Relaxed structures from a DFT study of Al substituting for Si at the (110) twin boundary in MnP-type NiSi

They can include metastable forms and reference structures, such as a clean host or a free molecule. Learned potentials proposed many of the starting structures, and made any amorphous part.

A bicrystal and its third vector (AlNi72Si71), relaxed in r2SCAN:
144
Lattice="5.5689 6.1081 0 -5.5689 6.1081 -0.0002 0.0006 -0.0003 25.048" pbc="T T T"
Ni -0.308 5.519 0.007
Ni -0.309 11.627 0.006
Si -0.962 3.301 0.411
Si -0.961 9.409 0.411
Si -1.759 6.998 0.972
Si 3.809 6.997 0.974
Ni 0.387 1.609 1.334
Ni -2.458 4.822 1.302
Ni 3.111 4.821 1.302
Ni 0.387 7.717 1.335
Si -4.617 5.461 1.928
Si 0.953 5.461 1.929
Si 1.889 3.073 2.236
Si 1.89 9.181 2.237
Ni -0.347 3.755 2.729
Ni -0.345 9.861 2.73
Ni -3.112 6.892 2.86
Ni 2.458 6.893 2.863
Si -0.905 1.53 3.27
Si -0.906 7.636 3.27
Si -1.851 5.161 3.633
Si 3.722 5.161 3.629
Ni -2.44 2.938 4.193
Ni -5.223 5.919 4.157
Ni 0.345 5.919 4.159
Ni -2.44 9.045 4.191
Si 0.943 3.66 4.645
Si 0.944 9.771 4.647
Si -3.712 7.34 5.087
Si 1.859 7.339 5.089
Ni -0.34 1.962 5.529
Ni -0.339 8.073 5.525
Ni -3.121 5.084 5.577
Ni 2.449 5.084 5.567
Si -0.927 5.805 6.068
Si 4.646 5.801 6.066
Si -1.859 3.363 6.457
Si -1.856 9.473 6.455
Ni 0.334 4.081 6.94
Ni 0.341 10.189 6.947
Ni -2.444 7.205 6.997
Ni 3.13 7.201 7.001
Si 0.93 1.833 7.445
Si 0.931 7.938 7.439
Si -3.73 5.506 7.877
Si 1.827 5.505 7.85
Ni -0.345 6.236 8.33
Ni 5.23 6.235 8.33
Ni 2.444 3.251 8.362
Ni 2.447 9.357 8.367
Si -0.924 4.014 8.896
Si -0.926 10.118 8.892
Si -1.879 7.644 9.251
Si 3.709 7.646 9.265
Ni 0.344 2.293 9.675
Ni 3.124 5.425 9.718
Ni 0.323 8.384 9.658
Ni -2.437 5.422 9.782
Si -4.698 6.092 10.304
Si 0.92 6.099 10.284
Si 1.878 3.727 10.61
Si 1.843 9.833 10.587
Ni -0.306 4.341 11.224
Ni -3.163 7.544 11.181
Ni 2.375 7.625 11.155
Ni -0.291 10.396 11.222
Si -1.023 2.163 11.565
Si -1.025 8.257 11.56
Si -1.817 5.853 12.103
Al 3.718 5.857 12.112
Ni 0.356 0.613 12.539
Ni -2.467 3.651 12.521
Ni 0.32 6.684 12.523
Ni 3.077 3.576 12.554
Si 0.957 2.798 12.949
Si 0.968 8.909 12.926
Si -3.804 5.219 13.494
Si 1.73 5.185 13.504
Ni -3.088 7.391 13.837
Ni 2.448 7.4 13.843
Ni -0.398 4.489 13.865
Ni -0.371 10.594 13.852
Si 4.636 6.758 14.441
Si -0.932 6.748 14.453
Si -1.896 3.03 14.769
Si -1.869 9.137 14.772
Ni 0.344 2.352 15.269
Ni 0.353 8.46 15.263
Ni -2.449 5.326 15.384
Ni 3.119 5.323 15.353
Si 0.905 4.58 15.798
Si 0.908 10.689 15.791
Si 1.86 7.049 16.16
Si -3.712 7.056 16.157
Ni 2.444 3.173 16.716
Ni -0.34 6.301 16.689
Ni 5.227 6.301 16.678
Ni 2.439 9.28 16.722
Si -0.945 2.446 17.178
Si -0.941 8.555 17.176
Si -1.855 4.88 17.609
Si 3.713 4.884 17.596
Ni 0.342 4.145 18.053
Ni -2.446 7.133 18.104
Ni 3.124 7.135 18.107
Ni 0.343 10.255 18.05
Si -4.643 6.416 18.589
Si 0.929 6.416 18.593
Si 1.862 2.746 18.981
Si 1.86 8.856 18.984
Ni -0.335 2.028 19.474
Ni -3.124 5.017 19.522
Ni 2.447 5.016 19.518
Ni -0.334 8.136 19.473
Si -0.927 4.284 19.963
Si -0.926 10.393 19.96
Si -1.84 6.715 20.402
Si 3.729 6.715 20.403
Ni -2.438 2.864 20.891
Ni -5.224 5.992 20.855
Ni 0.345 5.991 20.855
Ni -2.438 8.972 20.888
Si 0.936 2.106 21.416
Si 0.936 8.214 21.417
Si -3.689 4.583 21.778
Si 1.882 4.583 21.777
Ni -0.326 3.838 22.187
Ni -0.326 9.946 22.186
Ni -3.129 6.808 22.317
Ni 2.44 6.808 22.319
Si -0.894 6.126 22.811
Si 4.675 6.126 22.81
Si -1.831 2.406 23.12
Si -1.831 8.515 23.118
Ni 0.328 1.766 23.745
Ni -2.396 4.662 23.714
Ni 3.173 4.662 23.714
Ni 0.327 7.874 23.746
Si 1.027 3.943 24.075
Si 1.026 10.051 24.076
Si -3.746 6.354 24.636
Si 1.824 6.354 24.637
Ni -3.091 8.572 25.04
Ni 2.477 8.572 25.042

A bicrystal and its third vector (AlNi36Si35), relaxed in r2SCAN:
72
Lattice="5.5689 0 0.0002 0 6.1081 -0.0003 0.0007 -0.0013 25.0525" pbc="T T T"
Ni 5.26 5.524 0.007
Si 4.607 3.304 0.409
Si 3.809 0.894 0.974
Ni 0.386 1.612 1.337
Ni 3.111 4.826 1.302
Si 0.954 5.463 1.928
Si 1.889 3.077 2.237
Ni 5.222 3.757 2.728
Ni 2.457 0.787 2.863
Si 4.662 1.532 3.272
Si 3.719 5.162 3.63
Ni 3.127 2.939 4.194
Ni 0.344 5.921 4.158
Si 0.941 3.661 4.645
Si 1.855 1.234 5.09
Ni 5.228 1.962 5.529
Ni 2.446 5.085 5.567
Si 4.64 5.802 6.067
Si 3.709 3.366 6.459
Ni 0.334 4.079 6.941
Ni 3.125 1.097 7.001
Si 0.929 1.836 7.448
Si 1.82 5.508 7.849
Ni 5.225 0.134 8.329
Ni 2.447 3.252 8.367
Si 4.648 4.019 8.901
Si 3.706 1.545 9.261
Ni 0.334 2.293 9.67
Ni 3.119 5.437 9.71
Si 0.892 6.093 10.301
Si 1.887 3.745 10.607
Ni 2.379 1.501 11.142
Ni 5.297 4.281 11.232
Si 4.542 2.141 11.576
Al 3.717 5.843 12.108
Ni 0.364 0.593 12.533
Ni 3.079 3.573 12.564
Si 0.958 2.785 12.941
Si 1.73 5.177 13.505
Ni 2.464 1.281 13.861
Ni 5.181 4.469 13.864
Si 4.651 0.637 14.443
Si 3.688 3.016 14.785
Ni 0.346 2.342 15.281
Ni 3.122 5.319 15.356
Si 0.903 4.576 15.799
Si 1.863 0.935 16.166
Ni 5.228 0.19 16.688
Ni 2.437 3.17 16.726
Si 4.622 2.444 17.188
Si 3.71 4.882 17.599
Ni 3.123 1.023 18.117
Ni 0.34 4.144 18.057
Si 0.928 0.308 18.595
Si 1.858 2.745 18.989
Ni 5.233 2.026 19.483
Ni 2.445 5.013 19.523
Si 4.64 4.284 19.966
Si 3.727 0.604 20.411
Ni 3.13 2.863 20.894
Ni 0.345 5.991 20.859
Si 0.935 2.107 21.424
Si 1.88 4.583 21.782
Ni 5.242 3.838 22.192
Ni 2.439 0.701 22.326
Si 4.675 0.02 22.816
Si 3.739 2.407 23.125
Ni 3.173 4.663 23.717
Ni 0.328 1.768 23.752
Si 1.026 3.946 24.08
Si 1.824 0.246 24.645
Ni 2.476 2.466 25.046
